Relaxed point defects in ScAl3C3 (P63/mmc)

Each is one defect in a periodic cell, named by the atoms that it adds and removes. Nearby atoms may have rearranged, and its site needn't be the most stable one. Unless it was free, the lattice is the bulk crystal's, which may come from another functional.

One Al vacancy (Al53C54Sc18, net moment 1.1 μB), relaxed in r2SCAN:
125
Lattice="-10.0375 0 0 5.0187 -8.6927 0 0 0 16.7209" pbc="T T T"
Sc -5.019 -8.617 0.158
Sc -6.626 -5.833 0.158
Sc -3.411 -5.833 0.158
C 0 -7.731 1.358
C -1.664 -4.824 1.395
C 1.664 -4.824 1.395
C -6.688 -1.93 1.358
C -3.349 -1.93 1.358
C 0 -1.942 1.395
C -3.224 -7.797 1.487
C 3.224 -7.797 1.487
C -5.019 -4.689 1.487
Al 0 -3.863 2.148
Al -1.59 -6.752 2.153
Al 1.59 -6.752 2.153
Al -6.741 -3.796 2.153
Al -3.297 -3.796 2.153
Al -8.331 -1.042 2.153
Al -5.019 -0.966 2.166
Al -1.707 -1.042 2.153
Al -3.454 -7.665 3.726
Al 3.454 -7.665 3.726
Al -5.019 -4.954 3.726
C -1.697 -6.777 4.144
C 1.697 -6.777 4.144
C -6.665 -3.876 4.144
C -3.372 -3.876 4.144
C -8.363 -0.937 4.144
C -1.675 -0.937 4.144
Al -1.688 -4.838 4.227
Al 1.688 -4.838 4.227
C 0 -3.863 4.156
Al 0 -1.915 4.227
C -5.019 -0.966 4.162
Al 0 -7.72 4.313
C -5.019 -6.761 4.281
Al -6.698 -1.935 4.313
Al -3.34 -1.935 4.313
Al -5.019 -6.761 6.193
Al -1.76 -6.791 6.15
Al 1.76 -6.791 6.15
Al -6.622 -3.924 6.15
Al -3.416 -3.924 6.15
Al 0 -3.863 6.159
Al -5.019 -0.966 6.188
Al -8.382 -0.875 6.15
Al -1.656 -0.875 6.15
C 0 -7.721 6.822
C -1.688 -4.838 6.844
C 1.688 -4.838 6.844
C -6.696 -1.934 6.822
C -3.341 -1.934 6.822
C 0 -1.914 6.844
C -3.353 -7.723 7.04
C 3.353 -7.723 7.04
C -5.019 -4.838 7.04
Sc 0 -5.795 8.299
Sc -1.673 -2.898 8.299
Sc 1.673 -2.898 8.299
Sc -1.689 -8.683 8.352
Sc 1.689 -8.683 8.352
Sc 5.019 -8.691 8.376
Sc -3.347 -5.796 8.376
Sc 3.347 -5.796 8.376
Sc -5.019 -2.916 8.352
C 0 -3.863 9.721
C -1.661 -6.753 9.773
C 1.661 -6.753 9.773
C -6.705 -3.858 9.773
C -3.333 -3.858 9.773
C -8.366 -0.98 9.773
C -1.671 -0.98 9.773
C -5.019 -6.761 9.948
C -5.019 -0.966 9.894
Al -3.295 -7.756 10.527
Al 3.295 -7.756 10.527
Al 0 -7.671 10.517
Al -5.019 -4.77 10.527
Al -1.65 -4.816 10.527
Al 1.65 -4.816 10.527
Al -6.74 -1.96 10.517
Al -3.297 -1.96 10.517
Al 0 -1.958 10.527
Al -5.019 -6.761 12.283
Al -5.019 -0.966 12.328
C -3.351 -7.724 12.543
C 0 -7.728 12.53
C 3.351 -7.724 12.543
C -5.019 -4.836 12.543
C -1.671 -4.828 12.54
C 1.671 -4.828 12.54
C -6.69 -1.931 12.53
C -3.347 -1.931 12.53
C 0 -1.934 12.54
Al -1.676 -6.762 12.637
Al 1.676 -6.762 12.637
Al -6.689 -3.866 12.637
Al -3.348 -3.866 12.637
Al -8.365 -0.962 12.637
Al -1.672 -0.962 12.637
Al 0 -3.863 12.732
Al 0 -7.772 14.536
Al -6.653 -1.909 14.536
Al -3.385 -1.909 14.536
Al -3.399 -7.696 14.572
Al 3.399 -7.696 14.572
Al -5.019 -4.89 14.572
Al -1.713 -4.853 14.572
Al 1.713 -4.853 14.572
Al 0 -1.885 14.572
C -1.676 -6.775 15.214
C 1.676 -6.775 15.214
C -6.678 -3.859 15.214
C -3.36 -3.859 15.214
C 0 -3.863 15.178
C -8.354 -0.956 15.214
C -1.684 -0.956 15.214
C -5.019 -0.966 15.306
C -5.019 -6.761 15.407
Sc 0 -5.803 16.674
Sc -8.357 -2.893 16.674
Sc -5.019 -2.891 16.706
Sc -1.68 -2.893 16.674
Sc -6.686 -0.003 16.706
Sc -3.351 -0.003 16.706
